Relaxed structures: amorphous Sn66W18Ge16 oxide

A learned potential made each cell by melting and quenching, and DFT then relaxed it at 0 K.

A cell of the glass, with its volume free (Ge5O70Sn21W6), relaxed in r2SCAN+rVV10:
102
Lattice="11.2388 0 0 0 11.2388 0 0 0 11.2388" pbc="T T T"
O 10.515 5.711 0.078
O 2.902 8.226 0.131
O 7.761 6.373 0.191
Sn 3.575 3.926 0.257
Sn 5.825 6.246 0.331
O 6.683 0.312 0.524
O 4.031 2.012 0.65
O 5.57 4.174 0.702
O 1.097 10.499 0.924
W 2.391 0.378 0.956
Sn 6.115 2.144 0.992
O 1.781 4.556 0.963
O 10.148 1.769 1.097
O 3.908 10.524 1.121
O 9.115 9.406 1.243
O 1.492 1.939 1.402
O 5.457 7.872 1.441
Ge 3.917 8.726 1.443
O 7.61 2.921 2.099
O 3.948 5.602 2.269
Sn 1.109 3.503 2.656
O 10.593 4.404 2.773
W 9.677 8.608 2.81
O 5.63 1.489 2.888
O 9.033 6.919 2.902
O 3.06 8.472 2.924
O 2.441 0.189 3.017
O 0.207 8.578 3.052
O 3.259 3.059 3.236
W 3.849 4.829 3.815
Sn 3.972 1.153 3.892
Sn 6.878 2.74 3.925
Sn 1.821 9.591 3.933
O 5.546 4.253 4.042
O 1.854 4.987 4.021
Sn 9.656 5.429 4.127
O 9.031 9.537 4.08
O 4.663 10.48 4.248
O 0.767 2.61 4.516
O 8.245 4.14 4.737
O 0.436 10.687 4.834
O 4.002 6.178 5.08
O 8.118 1.765 5.187
O 5.531 8.139 5.278
O 7.082 10.752 5.275
O 5.284 1.901 5.393
O 9.597 6.838 5.527
O 2.889 1.252 5.613
O 2.498 8.764 5.596
W 5.551 9.896 5.72
Sn 0.869 1.049 5.843
Sn 1.322 4.169 5.848
Ge 9.227 3.02 5.922
O 10.475 4.313 5.853
O 3.326 3.908 6.054
Ge 5.048 6.774 6.327
O 10.127 1.454 6.446
Sn 8.4 0.234 6.57
Ge 4.063 2.388 6.603
O 1.015 6.015 6.599
O 4.383 10.635 6.857
O 6.506 6.406 7.147
Sn 1.965 7.719 7.127
O 1.075 2.678 7.227
Sn 10.306 6.505 7.321
O 8.378 3.354 7.444
O 6.604 9.406 7.365
O 5.509 3.325 7.546
O 0.082 8.286 7.54
O 9.373 10.13 7.549
O 3.833 7.031 7.593
O 1.419 11.146 7.588
O 7.34 1.039 8.144
O 3.522 1.666 8.167
Sn 11.12 10.138 8.442
Sn 7.013 7.894 8.517
W 6.927 3.15 8.588
Sn 3.348 10.851 8.557
O 10.508 5.097 8.736
O 8.784 6.997 8.691
O 2.553 9.004 8.685
Sn 1.577 2.085 9.073
O 1.731 6.542 9.246
O 7.06 4.782 9.317
O 11.107 0.833 9.382
O 4.927 10.379 9.581
O 2.48 3.781 9.73
Sn 3.498 7.407 9.713
Sn 6.63 0.021 9.836
O 5.57 7.476 9.812
O 6.173 2.192 9.983
O 7.612 9.369 9.957
O 10.62 9.206 10.117
O 2.414 0.575 10.209
O 0.138 3.049 10.243
O 8.705 3.145 10.246
Sn 8.942 5.43 10.16
Sn 0.848 5.085 10.31
O 8.927 0.26 10.411
W 9.946 1.864 10.65
O 4.052 5.724 10.706
Ge 9.128 9.748 10.775

A cell of the glass, with its volume free (Ge5O70Sn21W6), relaxed in r2SCAN+rVV10:
102
Lattice="11.2811 0 0 0 11.2811 0 0 0 11.2811" pbc="T T T"
O 10.022 4.076 0.204
O 3.381 1.616 0.342
O 6.491 1.575 0.396
O 5.368 7.079 0.38
W 10.434 0.054 0.563
W 0.43 3.494 0.599
Sn 2.177 9.315 0.567
Sn 5.318 11.18 0.591
Sn 4.929 5.178 0.719
O 0.901 5.37 0.653
O 2.541 7.333 0.737
O 10.94 1.75 0.98
O 8.082 6.577 0.974
O 9.76 8.567 1.097
O 6.367 9.625 1.278
O 6.814 4.551 1.434
Ge 6.496 2.766 1.675
Ge 5.433 8.223 1.736
O 1.94 10.708 1.911
O 1.586 3.198 1.964
O 4.806 3.301 1.96
O 10.129 10.752 2.234
Sn 3.249 2.085 2.327
Sn 1.698 6.352 2.333
O 3.871 8.883 2.263
O 4.554 0.454 2.387
O 3.776 5.655 2.353
O 0.764 8.142 2.429
Sn 7.507 5.94 2.856
O 7.417 2.199 3.009
O 0.176 5.266 3.083
O 6.179 7.341 3.068
Sn 10.364 8.882 3.116
Sn 3.206 10.457 3.447
O 8.731 4.569 3.641
O 9.291 7.092 3.565
O 2.393 1.053 3.843
O 3.185 3.467 4.103
Ge 10.152 5.573 4.158
O 2.419 6.427 4.228
O 6.208 4.878 4.259
Sn 4.19 5.176 4.278
Sn 7.315 3.168 4.737
O 1.998 9.405 4.673
O 0.016 2.747 4.759
O 10.305 9.667 4.883
O 4.579 10.724 4.947
O 5.627 2.266 5.246
Ge 2.678 7.901 5.167
O 4.408 7.993 5.175
O 7.292 9.602 5.222
Sn 1.873 2.433 5.267
Ge 4.713 0.967 5.893
O 10.227 5.363 5.856
O 8.622 2.728 6.06
O 3.819 5.341 6.24
Sn 5.602 9.259 6.264
Sn 8.961 9.605 6.325
Sn 10.455 3.434 6.432
O 3.174 1.563 6.483
O 1.372 4.137 6.559
O 1.846 7.26 6.619
O 0.338 1.529 7.079
O 9.215 7.794 7.114
O 5.418 0.03 7.221
O 5.919 7.459 7.217
W 2.519 5.222 7.533
O 0.755 9.821 7.692
O 6.427 3.792 7.827
O 3.834 9.456 7.807
O 7.279 9.62 7.807
O 9.636 10.828 7.899
Sn 7.584 7.575 8.171
Sn 2.174 8.473 8.164
W 0.431 0.251 8.33
O 10.195 3.632 8.363
O 3.286 3.906 8.439
O 7.452 1.381 8.665
O 3.199 6.681 8.733
O 1.02 5.504 8.761
O 2.183 0.412 8.888
Sn 4.246 11.081 8.932
O 4.727 1.763 9.207
W 6.527 2.837 9.242
Sn 7.954 10.83 9.238
O 8.036 6.222 9.557
Sn 9.418 4.765 9.681
O 10.909 0.802 9.818
O 1.514 8.327 10.012
O 8.24 8.746 9.986
O 6.019 10.748 9.982
Sn 3.43 2.976 10.212
O 7.892 3.565 10.172
O 1.264 3.094 10.387
Sn 1.902 6.318 10.374
O 10.38 6.581 10.431
O 5.342 3.807 10.498
O 3.716 10.236 10.832
O 3.199 4.856 11.019
W 9.031 7.553 11.133
O 8.814 11.188 11.055
O 0.333 10.15 11.252

A cell of the glass, with its volume free (Ge5O67Sn21W5), relaxed in r2SCAN+rVV10:
98
Lattice="11.0067 0 0 0 11.0067 0 0 0 11.0067" pbc="T T T"
O 3.624 0.081 0.056
O 2.805 7.983 0.109
O 0.305 8.938 0.07
Sn 2.93 3.203 0.176
O 6.268 0.544 0.314
O 3.636 5.128 0.3
O 0.845 0.465 0.531
W 5.407 5.699 0.459
O 9.738 2.015 0.638
O 5.69 7.366 0.972
O 4.397 2.281 1.429
O 9.432 8.566 1.508
Sn 10.456 10.422 1.525
O 9.571 4.455 1.587
Sn 4.818 0.264 1.727
O 1.613 3.261 1.717
Sn 7.297 8.43 1.898
O 2.091 9.667 1.854
O 5.723 4.737 1.959
O 0.886 6.339 1.984
Sn 9.934 6.402 1.975
Sn 2.238 7.699 2.073
W 9.257 2.808 2.212
O 7.895 6.546 2.361
O 7.516 2.9 2.482
O 5.85 9.65 2.559
O 9.256 0.578 2.742
O 3.994 7.138 2.791
Sn 5.505 3.043 3.033
O 5.939 1.124 3.301
Ge 1.854 2.663 3.313
O 10.992 9.756 3.397
O 3.782 10.904 3.529
O 1.219 1.097 3.652
O 3.582 2.873 3.762
O 10.174 3.106 3.758
O 8.143 8.698 3.79
Sn 1.918 10.232 3.896
O 9.949 6.215 4.005
O 2.322 8.243 4.156
Sn 7.944 6.761 4.491
Sn 9.337 10.389 4.475
Sn 5.56 10.553 4.538
O 5.874 7.035 4.591
O 1.499 3.775 4.692
O 3.628 5.509 4.725
W 4.072 7.255 4.672
O 7.83 4.77 4.756
O 5.534 3.462 5.133
Sn 10.789 4.758 5.068
O 7.474 10.747 5.126
O 4.485 9.087 5.455
Sn 3.499 3.703 5.612
O 10.129 9.217 5.837
O 1.835 10.488 6.027
O 9.454 0.871 6.129
Ge 6.962 4.06 6.071
O 0.687 6.155 6.178
O 3.195 1.847 6.303
O 8.321 6.889 6.423
O 5.503 0.127 6.542
O 3.333 7.238 6.526
O 7.757 2.627 6.661
O 9.975 3.988 6.658
Sn 7.438 0.674 6.951
O 0.722 1.956 7.098
Ge 9.932 2.305 7.051
Ge 2.126 6.056 7.122
W 2.079 0.765 7.232
O 2.906 4.49 7.277
Sn 9.134 8.45 7.29
O 6.244 4.948 7.375
O 6.047 8.032 7.412
Sn 4.695 9.443 7.563
O 8.149 10.092 8.023
O 3.599 0.26 8.219
Sn 6.614 6.513 8.494
O 9.595 1.942 8.743
O 6.849 1.244 8.85
O 1.868 6.395 8.844
O 10.496 8.576 8.791
O 3.082 8.902 8.792
O 8.377 7.428 8.947
O 1.206 0.184 8.973
O 5.57 10.019 9.316
Ge 3.174 7.29 9.546
Sn 4.947 0.983 9.65
O 4.792 6.608 9.561
O 4.227 2.775 9.724
Sn 7.454 10.582 9.942
O 1.385 2.982 9.972
Sn 0.008 1.605 10.07
O 6.736 5.331 10.301
W 9.583 8.298 10.367
Sn 2.019 9.966 10.577
O 9.376 10.481 10.639
O 9.839 6.629 10.945
O 7.636 8.708 10.87

A cell of the glass, with its volume free (Ge5O70Sn21W6), relaxed in r2SCAN+rVV10:
102
Lattice="11.55 0 0 0 11.55 0 0 0 11.55" pbc="T T T"
O 0.044 7.043 0.024
Sn 10.698 10.496 0.126
O 6.883 10.132 0.281
O 4.181 11.328 0.257
O 0.426 2.552 0.403
Sn 4.762 8.238 0.57
O 4.734 6.228 0.835
O 6.912 1.216 0.92
O 6.691 3.843 0.852
Sn 6.971 5.744 0.927
O 6.772 7.723 0.955
O 9.653 8.763 1
O 3.105 4.147 1.226
O 0.69 9.817 1.343
Sn 10.128 6.717 1.376
O 10.17 0.171 1.608
O 9.249 2.787 1.56
Sn 5.53 11.297 1.649
O 11.07 4.985 1.742
W 10.999 3.193 1.77
Sn 7.866 9.196 1.78
O 4.902 9.413 2.131
Sn 8.513 1.005 2.192
O 8.464 6.179 2.375
Sn 4.092 5.276 2.573
O 7.384 10.912 2.691
O 0 7.376 2.76
O 6.143 5.616 2.971
W 0.419 9.107 2.983
O 5.146 0.962 3.217
O 0.018 2.596 3.268
O 8.055 8.41 3.603
O 10.521 9.749 3.566
O 3.407 6.672 3.775
O 7.904 1.801 3.895
O 4.068 3.758 3.904
W 7.228 6.834 4.028
O 1.814 9.497 4.15
Ge 6.373 1.167 4.434
O 5.819 7.545 4.937
O 10.324 0.055 5.096
O 8.174 6.066 5.207
Ge 4.546 3.819 5.542
O 1.242 1.37 5.604
O 6.023 2.695 5.64
O 6.372 11.44 5.584
Sn 4.01 6.985 5.693
Ge 2.425 10.12 5.672
O 3.501 11.474 5.661
O 5.189 5.286 6.224
W 11.258 0.704 6.358
O 3.394 8.852 6.38
O 2.443 6.073 6.463
O 10.332 2.198 6.682
O 3.27 3.327 6.683
O 1.042 10.488 6.745
Sn 2.866 1.38 6.854
O 8.556 4.177 6.922
Ge 7.208 3.132 7.076
O 0.456 4.336 7.209
Sn 6.293 0.037 7.53
O 7.753 1.532 7.5
Sn 10.269 3.891 7.845
O 4.554 7.173 7.833
O 4.566 1.177 7.948
Sn 2.113 4.972 8.024
O 7.387 6.449 8.05
O 5.767 9.707 7.981
O 10.705 11.431 8.068
O 1.418 1.164 8.247
O 6.078 3.696 8.237
O 8.053 10.761 8.305
Sn 5.58 5.59 8.435
Sn 3.999 8.973 8.505
O 1.959 8.71 8.835
Sn 1.022 10.615 8.85
O 9.847 5.64 8.932
Sn 9.072 0.831 9.111
O 3.145 10.796 9.077
O 10.484 2.448 9.309
O 3.857 4.963 9.309
O 1.382 6.353 9.372
W 8.382 6.51 9.565
O 6.174 0.17 9.688
O 1.634 3.874 9.729
O 8.444 8.293 9.781
Sn 7.056 9.86 9.858
Sn 0.81 2.055 10.043
Sn 4.271 0.672 10.053
O 8.07 2.363 10.109
O 5.189 8.686 10.222
O 0.019 9.228 10.17
O 6.685 5.804 10.262
W 1.248 7.745 10.439
O 0.452 0.118 10.534
O 2.747 1.836 10.623
O 9.123 11.066 10.618
O 5.124 2.552 10.666
Sn 3.418 3.742 10.896
Ge 6.806 2.528 11.265
O 8.817 6.024 11.401
O 2.725 8.003 11.427

A cell of the glass, with its volume free (Ge5O70Sn21W6), relaxed in r2SCAN+rVV10:
102
Lattice="11.1884 0 0 0 11.1884 0 0 0 11.1884" pbc="T T T"
O 5.601 5.832 0.024
O 10.731 6.178 0.333
Sn 2.734 8.282 0.301
O 3.915 3.409 0.522
Sn 5.869 10.115 0.669
O 11.143 1.282 1.028
O 2.728 6.365 1.063
O 7.838 10.435 1.147
O 8.011 6.32 1.17
Sn 9.258 0.76 1.341
O 0.94 8.681 1.313
O 5.412 0.691 1.403
Sn 3.696 1.587 1.375
Sn 4.504 5.107 1.526
O 4.093 9.122 1.475
O 9.319 3.958 1.853
O 2.376 0.258 2.057
Sn 9.788 5.87 2.111
O 9.736 7.996 2.212
O 6.362 8.809 2.527
O 5.858 4.091 2.55
O 9.909 10.544 2.644
O 2.921 4.364 2.695
O 8.101 1.644 2.848
Sn 7.719 3.755 2.91
Sn 8.283 9.294 2.927
Sn 2.035 6.137 2.979
O 4.282 6.587 3.074
Sn 0.218 9.215 3.07
O 0.168 5.709 3.229
O 3.734 2.074 3.382
Sn 4.555 8.496 3.406
O 8.405 5.671 3.72
O 1.726 7.957 3.844
Sn 2.603 0.54 4.042
O 4.15 10.279 4.235
O 0.977 10.611 4.291
O 7.741 10.617 4.343
Sn 3.199 3.667 4.539
O 5.692 1.294 4.745
O 10.285 8.949 4.692
W 7.386 1.372 4.766
O 7.742 3.185 4.855
O 2.433 5.554 4.951
O 7.853 8.184 4.953
O 1.879 2.333 5.197
Ge 8.001 6.45 5.222
O 6.284 6.208 5.522
O 3.763 8.178 5.505
O 4.869 3.83 5.563
Ge 10.963 10.138 5.824
Sn 1.89 7.288 5.862
O 2.926 0.234 6.096
Ge 3.966 9.923 6.111
O 10.923 0.671 6.218
Sn 7.644 9.82 6.255
O 7.783 0.746 6.402
O 0.202 6.21 6.409
O 1.113 9.143 6.524
O 8.835 5.713 6.578
O 5.665 9.882 6.625
W 5.398 5.136 6.741
O 11.134 3.507 6.76
Sn 1.351 1.479 6.996
O 9.537 9.76 6.97
W 10.431 4.998 7.323
O 3.655 5.239 7.372
O 6.493 4.312 7.728
O 2.209 7.332 7.864
O 3.578 9.618 7.877
O 5.248 6.992 8.024
O 7.418 9.104 8.192
O 2.079 2.739 8.348
O 9.035 3.574 8.374
O 1.145 0.095 8.536
Sn 1.649 9.271 8.519
Ge 3.599 6.532 8.674
O 8.617 0.481 8.818
Sn 5.401 9.043 8.775
O 11.099 5.359 8.962
O 10.925 8.671 8.993
Sn 9.172 9.687 9.043
O 4.522 3.313 9.246
W 9.153 2.109 9.388
O 7.789 5.941 9.447
O 10.886 1.932 9.573
O 2.807 5.298 9.742
W 2.931 3.29 9.876
O 3.867 7.891 9.876
O 5.315 10.599 10
O 1.302 7.338 10.315
Ge 0.951 5.568 10.479
O 8.798 8.197 10.5
O 2.01 9.892 10.453
Sn 0.848 0.444 10.644
O 2.6 1.542 10.73
O 6.306 8.377 10.665
W 7.184 6.74 10.832
O 10.272 10.4 10.769
O 1.285 3.934 10.946
O 8.507 2.113 11.076
Sn 10.706 8.229 11.073

A cell of the glass, with its volume free (Ge5O70Sn21W6), relaxed in r2SCAN+rVV10:
102
Lattice="10.9728 0 0 0 10.9728 0 0 0 10.9728" pbc="T T T"
O 0.966 4.361 0.048
O 5.299 1.408 0.126
Sn 1.064 8.742 0.196
O 4.799 4.283 0.3
W 10.687 3.11 0.513
O 7.736 9.159 0.531
W 2.822 4.325 0.551
O 0.44 1.302 0.747
O 2.881 2.545 0.661
O 8.664 6.583 0.925
O 2.731 7.72 0.959
O 5.273 8.975 1.102
Sn 6.308 10.788 1.11
Sn 6.185 3.06 1.173
Sn 2.501 0.633 1.312
O 9.114 3.507 1.33
O 10.353 8.865 1.685
O 7.335 1.48 1.9
O 1.578 9.86 1.961
O 2.479 5.09 2.119
W 4.111 8.013 2.059
O 4.355 0.22 2.159
O 0.459 3.197 2.193
O 6.865 4.669 2.203
Sn 8.467 8.383 2.196
Sn 8.786 5.192 2.467
O 4.884 6.482 2.505
O 10.615 5.831 2.605
O 4.952 2.954 2.762
O 7.49 10.114 2.855
O 10.321 0.335 3.124
Ge 0.151 9.651 3.078
O 2.228 1.449 3.161
O 7.714 6.96 3.3
Sn 8.356 0.886 3.59
O 3.844 8.844 3.604
Sn 4.179 1.542 3.818
Sn 0.428 2.074 3.849
Sn 1.159 5.6 3.813
O 1.583 7.523 3.866
Sn 6.247 5.699 3.955
O 9.659 8.665 4.065
O 9.427 2.487 4.273
O 8.204 4.799 4.42
O 1.066 9.926 4.552
O 3.001 5.295 4.724
O 0.555 3.913 4.776
O 3.973 0.01 5.037
O 6.971 1.215 5.052
O 5.386 7.142 5.123
O 5.517 4.352 5.157
Sn 2.607 8.61 5.211
O 10.483 6.102 5.414
O 3.741 2.586 5.496
Ge 9.538 7.577 5.464
O 9.138 0.072 5.605
O 0.892 1.353 5.663
Sn 9.616 4.197 5.691
O 6.664 9.723 5.74
W 3.826 4.372 6.008
O 7.988 7.255 6.172
Sn 0.07 10.535 6.244
Ge 5.764 8.316 6.32
W 7.485 0.204 6.56
O 2.243 6.991 6.599
O 4.136 9.102 6.602
O 10.439 8.538 6.726
Ge 4 0.016 6.779
O 1.698 9.496 6.879
O 2.354 3.97 7.094
O 10.318 3.199 7.303
Sn 1.339 2.31 7.418
O 8.26 4.688 7.363
O 4.547 5.455 7.351
O 5.625 0.334 7.518
O 2.854 0.86 7.716
W 1.043 7.693 7.73
O 7.704 1.711 7.773
O 8.284 10.034 7.8
O 10.878 0.587 7.902
Sn 7.514 6.475 7.993
O 6.187 7.956 7.967
O 0.007 6.379 8.212
O 4.865 2.961 8.436
Sn 8.79 3.279 8.782
Sn 6.051 1.581 9.202
Sn 4.883 4.772 9.216
O 1.773 8.27 9.245
O 8.791 7.475 9.285
O 1.327 2.34 9.384
O 6.598 5.652 9.507
Sn 8.447 9.516 9.7
Sn 0.443 0.605 9.79
O 3.066 5.32 9.974
O 7.027 10.934 10.049
O 9.771 2.036 10.099
O 7.187 3.024 10.118
O 9.654 4.664 10.054
O 10.418 9.812 10.086
Ge 9.706 6.386 10.46
O 2.08 10.549 10.563
O 0.27 6.962 10.926
